Relaxed structures from a DFT study of a regular O atom near the interface of amorphous HfO2 on amorphous In2O3

They can include metastable forms and reference structures, such as a clean host or a free molecule. Learned potentials proposed many of the starting structures, and made any amorphous part.

A reaction's end (HHf40In52O158, charge +1), relaxed in HSE06:
251
Lattice="11 0 0 0 11 0 0 0 26.2338" pbc="T T T"
O 10.874 9.498 0.024
Hf 7.715 8.125 0.233
Hf 5.552 5.517 0.346
O 9.518 7.17 0.294
O 5.796 9.465 0.289
O 0 4.541 0.395
O 3.859 6.47 0.535
In 9.84 0.237 0.636
O 1.048 0.848 0.582
In 1.788 5.681 0.556
O 7.741 0.855 0.746
O 2.713 3.673 0.997
O 2.746 9.693 1.114
In 5.729 0.351 1.395
In 0.761 2.902 1.423
In 4.255 8.314 1.396
O 3.781 1.282 1.608
O 6.494 7.15 1.643
O 8.63 9.319 1.704
O 9.904 1.968 1.922
In 10.698 8.312 1.904
In 7.942 2.847 2.028
O 5.563 4.617 2.118
O 1.46 7.198 2.072
In 2.103 0.152 2.456
O 6.114 2.027 2.636
In 4.197 3.071 2.695
O 0.979 4.721 2.915
O 8.284 4.709 2.978
O 0.2 10.151 3.062
O 5.622 10.212 3.248
O 1.348 1.942 3.306
In 7.439 9.183 3.349
In 6.571 5.891 3.435
O 4.173 7.581 3.378
In 10.142 5.331 3.62
In 2.341 6.441 3.772
O 10.034 7.439 3.771
In 10.282 1.462 3.945
O 8.247 2.019 4.119
O 3.486 4.487 4.17
O 7.152 7.55 4.483
O 2.629 10.555 4.528
In 6.336 0.956 4.554
O 4.349 1.975 4.66
In 1.576 3.599 4.655
O 10.434 3.427 4.84
In 4.169 9.044 4.876
In 0.735 9.552 5.013
O 7.848 10.427 4.953
O 2.198 8.038 5.288
O 6.402 4.954 5.414
In 8.274 3.552 5.559
O 1.282 5.583 5.558
O 10.685 0.461 5.697
O 9.181 5.476 5.651
In 8.91 7.502 5.66
In 4.781 3.672 5.815
In 3.163 0.857 6.136
O 5.024 10.64 6.213
O 6.678 2.328 6.257
O 1.821 2.555 6.446
O 10.297 8.889 6.459
O 4.585 7.857 6.661
In 8.963 10.556 6.654
In 10.745 4.94 6.94
In 2.585 6.722 6.979
In 5.98 6.253 7.145
O 4.129 5.161 7.204
O 7.496 7.774 7.205
In 0.304 1.592 7.528
O 4.189 2.305 7.491
O 9.644 3.136 7.478
O 1.845 10.925 7.648
In 5.941 1.246 7.861
In 5.675 9.263 7.879
O 1.497 5.021 8.139
O 7.372 10.678 8.061
O 9.959 6.362 8.296
O 10.082 0.123 8.386
In 2.904 3.605 8.491
O 1.601 7.697 8.517
In 0.372 9.338 8.586
O 7.183 5.061 8.665
In 8.215 7.176 9.109
O 4.662 10.868 9.072
O 5.909 7.648 9.219
O 1.459 2.189 9.366
In 8.749 3.599 9.36
In 2.646 0.387 9.627
O 6.59 2.195 9.614
In 0.61 6.117 9.659
O 9.551 8.862 9.673
In 8.619 10.843 9.981
O 3.977 4.223 10.123
In 5.964 4.122 10.155
O 10.399 4.469 10.173
O 1.354 10 10.437
H 5.723 6.336 10.477
O 9.315 1.87 10.608
O 6.719 10.08 10.823
In 5.546 0.796 10.932
In 0.366 2.915 11.108
O 7.897 7.355 11.199
In 5.617 8.316 11.2
O 3.59 1.21 11.35
O 7.717 4.221 11.339
O 3.606 7.524 11.283
O 5.698 5.947 11.38
O 0.475 7.186 11.411
O 1.676 4.753 11.553
In 9.698 8.303 11.789
In 3.615 5.473 11.905
In 1.976 8.635 11.873
O 9.065 10.324 12.043
O 6.75 1.195 12.526
In 8.308 2.578 12.453
O 0.97 1.616 12.719
In 7.727 5.881 12.675
O 10.235 3.703 12.906
In 0.223 5.534 12.907
O 4.521 3.783 13.011
In 3.059 2.328 13.077
O 5.831 8.808 13.193
In 10.549 0.024 13.291
O 0.198 9.062 13.27
In 7.277 10.311 13.291
O 9.521 6.805 13.35
O 3.117 9.159 13.521
O 9.301 1.56 14.019
O 3.946 6.144 14.068
O 7.237 3.469 14.193
O 1.668 3.893 14.197
O 6.684 6.028 14.427
O 3.694 1.07 14.6
Hf 0.145 2.671 14.603
O 0.789 6.426 14.711
Hf 4.495 8.135 14.694
O 8.754 9.294 14.682
Hf 5.445 4.317 14.766
In 2.283 10.492 14.837
O 0.537 0.573 15.114
Hf 10.469 8.049 15.116
O 6.946 0.373 15.176
Hf 2.459 5.522 15.483
Hf 7.981 2.216 15.641
O 9.708 3.632 15.673
O 1.227 8.86 15.69
O 6.155 8.4 15.784
O 3.648 3.896 15.888
O 3.879 9.784 16.063
Hf 4.963 0.648 16.202
O 9.238 6.526 16.213
O 5.937 2.612 16.267
O 3.353 7.209 16.284
Hf 7.181 6.859 16.382
Hf 8.129 10.085 16.505
O 9.192 0.835 16.604
O 0.937 2.472 16.587
O 5.776 5.363 16.618
O 10.059 9.315 16.895
Hf 9.405 4.76 17.289
O 1.788 5.076 17.341
Hf 0.137 0.808 17.408
Hf 2.288 8.546 17.366
O 8.062 3.247 17.491
O 6.279 10.72 17.475
O 3.695 1.19 17.625
Hf 2.606 3.154 17.634
O 7.81 8.368 17.718
O 1.54 10.432 17.864
Hf 6.265 4.017 17.977
O 0.694 7.493 18.11
O 7.655 5.645 18.217
O 4.425 3.486 18.539
O 10.641 4.469 18.765
Hf 9.962 8.614 18.833
O 8.518 10.351 18.814
O 1.531 1.698 18.932
O 10.118 1.556 19.045
Hf 6.595 9.667 19.116
O 3.196 9.06 19.172
Hf 2.951 0.164 19.372
Hf 1.234 5.838 19.351
O 5.85 7.845 19.385
O 2.158 3.91 19.616
O 3.157 6.306 19.565
O 9.042 7.215 19.901
O 4.99 10.708 19.918
Hf 0.266 2.939 20.128
O 6.163 4.467 20.067
Hf 7.151 6.401 20.221
O 10.531 9.909 20.252
Hf 8.973 0.585 20.431
Hf 4.123 3.666 20.517
Hf 4.037 7.697 20.508
O 7.237 1.787 20.612
O 0.484 7.435 20.614
O 3.702 1.7 20.766
O 7.218 10.23 21.05
O 0.308 4.91 21.162
O 1.955 10.746 21.207
O 9.623 2.46 21.341
O 8.449 5.128 21.282
Hf 5.656 0.765 21.535
O 5.481 6.657 21.502
Hf 0.861 9.094 21.735
Hf 7.461 3.488 21.836
Hf 9.914 6.528 21.838
O 1.127 2.468 21.979
O 3.221 4.701 21.972
O 7.81 7.566 22.019
O 2.781 8.074 22.036
O 5.397 2.848 22.135
O 9.344 0.102 22.376
O 10.019 8.507 22.642
O 4.278 10.943 22.739
Hf 2.5 1.07 22.813
Hf 8.054 9.544 22.888
Hf 1.34 4.443 22.996
O 6.465 4.787 23.189
O 0.691 6.461 23.158
Hf 10.252 1.765 23.281
Hf 6.459 6.809 23.382
O 6.799 0.307 23.518
O 8.23 2.758 23.509
Hf 4.447 4.394 23.621
O 6.155 8.839 23.63
O 0.846 0.588 23.815
O 3.027 2.814 23.818
O 1.146 9.027 23.831
O 9.279 6.248 23.922
O 10.784 3.633 23.982
O 4.548 6.436 23.965
Hf 2.608 7.307 24.005
O 2.505 5.218 24.489
Hf 5.027 10.302 24.544
Hf 10.467 7.863 24.696
O 8.572 8.984 24.803
O 3.156 0.444 24.881
O 3.504 8.926 24.914
O 9.385 1.099 25.019
Hf 7.461 1.743 25.099
In 9.433 4.686 25.301
O 6.875 6.559 25.416
O 4.989 3.901 25.522
Hf 1.771 10.12 25.543
O 5.506 1.122 25.593
O 1.259 7.328 25.593
In 3.57 2.252 25.883
O 7.89 3.551 26.177

A reaction's end (HHf40In52O158, charge +1), relaxed in HSE06:
251
Lattice="11 0 0 0 11 0 0 0 26.2338" pbc="T T T"
O 10.864 9.504 0.018
Hf 7.72 8.122 0.24
O 9.528 7.171 0.293
O 5.789 9.436 0.307
O 0.005 4.543 0.37
Hf 5.617 5.471 0.358
In 1.806 5.663 0.508
O 3.909 6.414 0.521
In 9.832 0.242 0.634
O 1.041 0.858 0.574
O 7.733 0.861 0.744
O 2.716 3.662 1
O 2.707 9.697 1.099
In 4.187 8.297 1.305
In 5.734 0.326 1.411
In 0.749 2.915 1.425
O 3.784 1.264 1.607
O 6.606 7.069 1.646
O 8.639 9.332 1.703
O 9.905 1.97 1.918
In 10.717 8.304 1.893
In 7.938 2.824 2.043
O 1.481 7.176 2.042
O 5.599 4.589 2.138
In 2.098 0.158 2.446
O 6.111 2.003 2.647
In 4.2 3.066 2.688
O 0.955 4.701 2.903
O 0.22 10.131 3.061
O 8.278 4.627 3.176
O 1.341 1.938 3.302
O 4.209 7.578 3.294
O 5.674 10.191 3.273
In 6.567 5.927 3.443
In 7.517 9.181 3.39
In 10.179 5.367 3.697
In 2.381 6.426 3.727
O 10.017 7.459 3.773
In 10.298 1.45 3.95
O 8.26 1.925 4.093
O 3.462 4.532 4.147
O 2.668 10.543 4.507
In 6.333 0.942 4.573
O 4.317 2.035 4.63
In 1.569 3.593 4.648
O 7.189 7.561 4.551
In 4.231 9.066 4.78
O 10.411 3.427 4.853
In 0.78 9.539 5.007
O 7.876 10.387 5.017
O 2.237 8 5.244
In 8.236 3.615 5.375
O 6.36 5.025 5.38
O 1.199 5.567 5.528
O 10.748 0.441 5.689
O 9.17 5.494 5.738
In 8.935 7.523 5.733
In 4.754 3.737 5.787
In 3.199 0.88 6.112
O 5.099 10.775 6.141
O 6.675 2.437 6.169
O 1.824 2.529 6.414
O 4.715 7.995 6.533
O 10.351 8.881 6.472
In 9.04 10.588 6.668
In 2.521 6.671 6.915
In 10.737 4.828 6.991
In 5.99 6.348 7.053
O 4.14 5.265 7.167
O 4.218 2.393 7.444
O 7.497 7.871 7.38
O 9.67 3.028 7.496
In 0.362 1.558 7.552
O 1.916 10.9 7.624
In 6.017 1.414 7.829
In 5.756 9.402 7.78
O 7.428 10.806 8.04
O 1.554 4.968 8.108
O 10.188 6.434 8.232
O 10.168 0.058 8.412
In 2.975 3.605 8.555
O 7.208 5.263 8.593
O 1.762 7.666 8.556
In 0.445 9.259 8.596
O 4.738 10.995 8.949
In 8.445 7.039 9.084
O 5.321 7.748 9.137
H 4.364 7.623 9.256
O 1.536 2.161 9.379
In 8.72 3.383 9.365
In 2.702 0.344 9.593
O 6.667 2.397 9.558
In 0.748 6.027 9.704
O 9.639 8.806 9.692
O 10.417 4.373 9.991
In 8.66 10.736 9.982
O 4.064 4.251 10.147
In 6.054 4.478 10.165
O 1.432 9.951 10.426
O 9.355 1.747 10.653
O 6.715 9.913 10.671
In 5.654 0.721 10.799
In 0.374 2.912 11.089
O 7.905 7.276 11.097
In 5.741 8.013 11.248
O 3.695 1.092 11.295
O 7.831 4.22 11.281
O 3.594 7.431 11.275
O 0.476 7.146 11.421
O 1.674 4.751 11.498
O 5.757 5.9 11.72
In 9.697 8.244 11.804
In 2.002 8.584 11.883
In 3.667 5.418 11.96
O 9.035 10.245 12.063
O 6.779 1.108 12.435
In 8.286 2.554 12.426
O 1.024 1.625 12.715
In 7.689 5.817 12.715
O 10.238 3.678 12.847
In 0.237 5.508 12.948
In 3.126 2.155 12.981
O 4.414 3.712 13.104
O 5.841 8.752 13.199
In 10.529 0.015 13.276
O 9.488 6.771 13.343
O 0.198 9.059 13.276
In 7.254 10.262 13.313
O 3.112 9.11 13.549
O 9.293 1.559 13.995
O 7.185 3.457 14.128
O 1.54 4.029 14.241
O 3.992 6.107 14.159
O 3.682 1.019 14.597
Hf 0.139 2.676 14.591
O 6.758 5.997 14.553
O 0.791 6.51 14.703
Hf 4.5 8.126 14.734
O 8.742 9.293 14.708
Hf 5.396 4.341 14.794
In 2.261 10.46 14.844
O 0.525 0.57 15.093
Hf 10.462 8.067 15.134
O 6.921 0.383 15.16
Hf 2.421 5.538 15.51
Hf 7.955 2.24 15.607
O 9.68 3.649 15.632
O 1.202 8.88 15.73
O 6.154 8.413 15.828
O 3.593 3.897 15.916
O 3.871 9.784 16.082
Hf 4.941 0.649 16.208
O 5.911 2.634 16.248
O 9.254 6.554 16.252
O 3.324 7.23 16.311
Hf 7.169 6.855 16.419
Hf 8.111 10.111 16.513
O 9.159 0.869 16.588
O 0.905 2.463 16.585
O 5.717 5.38 16.676
O 10.065 9.412 16.921
Hf 9.404 4.761 17.274
Hf 0.101 0.791 17.403
O 1.733 5.086 17.355
Hf 2.268 8.554 17.399
O 8.04 3.265 17.455
O 6.263 10.734 17.475
O 3.672 1.201 17.622
Hf 2.575 3.159 17.638
O 7.842 8.393 17.743
O 1.536 10.447 17.88
Hf 6.244 4.018 17.986
O 0.658 7.513 18.128
O 7.654 5.641 18.225
O 4.403 3.477 18.548
O 10.611 4.466 18.776
Hf 9.919 8.631 18.822
O 8.483 10.393 18.822
O 1.51 1.708 18.938
O 10.1 1.558 19.047
Hf 6.574 9.689 19.124
O 3.19 9.08 19.19
Hf 2.933 0.183 19.374
Hf 1.202 5.845 19.36
O 5.844 7.859 19.378
O 3.128 6.325 19.549
O 2.137 3.922 19.626
O 9.038 7.214 19.912
O 4.98 10.744 19.911
Hf 0.247 2.943 20.129
O 6.146 4.472 20.072
Hf 7.145 6.407 20.216
O 10.499 9.909 20.254
Hf 8.954 0.599 20.44
Hf 4.103 3.675 20.521
Hf 4.024 7.699 20.502
O 7.221 1.802 20.622
O 0.483 7.432 20.636
O 3.677 1.712 20.787
O 7.196 10.242 21.063
O 0.286 4.913 21.172
O 1.932 10.76 21.209
O 9.605 2.468 21.349
O 8.43 5.137 21.291
Hf 5.641 0.78 21.54
O 5.473 6.662 21.489
Hf 0.843 9.103 21.728
Hf 7.444 3.501 21.846
Hf 9.901 6.533 21.842
O 1.108 2.473 21.985
O 3.204 4.714 21.977
O 7.797 7.578 22.022
O 2.775 8.09 22.03
O 5.38 2.86 22.144
O 9.332 0.109 22.386
O 10.01 8.512 22.646
O 4.269 10.941 22.739
Hf 2.489 1.078 22.81
Hf 8.048 9.548 22.894
Hf 1.327 4.446 22.998
O 6.447 4.8 23.196
O 0.684 6.465 23.169
Hf 10.241 1.774 23.285
Hf 6.435 6.824 23.372
O 6.79 0.326 23.532
O 8.216 2.784 23.528
Hf 4.432 4.402 23.626
O 6.146 8.853 23.629
O 0.834 0.597 23.824
O 3.012 2.822 23.821
O 1.141 9.037 23.822
O 9.275 6.251 23.924
O 4.522 6.45 23.93
O 10.771 3.639 23.982
Hf 2.599 7.318 23.989
O 2.495 5.224 24.501
Hf 5.018 10.309 24.542
Hf 10.465 7.863 24.694
O 8.57 8.986 24.805
O 3.15 0.447 24.871
O 3.5 8.923 24.933
O 9.369 1.121 25.027
Hf 7.442 1.753 25.104
In 9.423 4.687 25.298
O 6.86 6.579 25.401
O 4.997 3.883 25.515
Hf 1.747 10.137 25.528
O 5.498 1.106 25.61
O 1.264 7.344 25.592
In 3.566 2.243 25.885
O 7.858 3.591 26.213
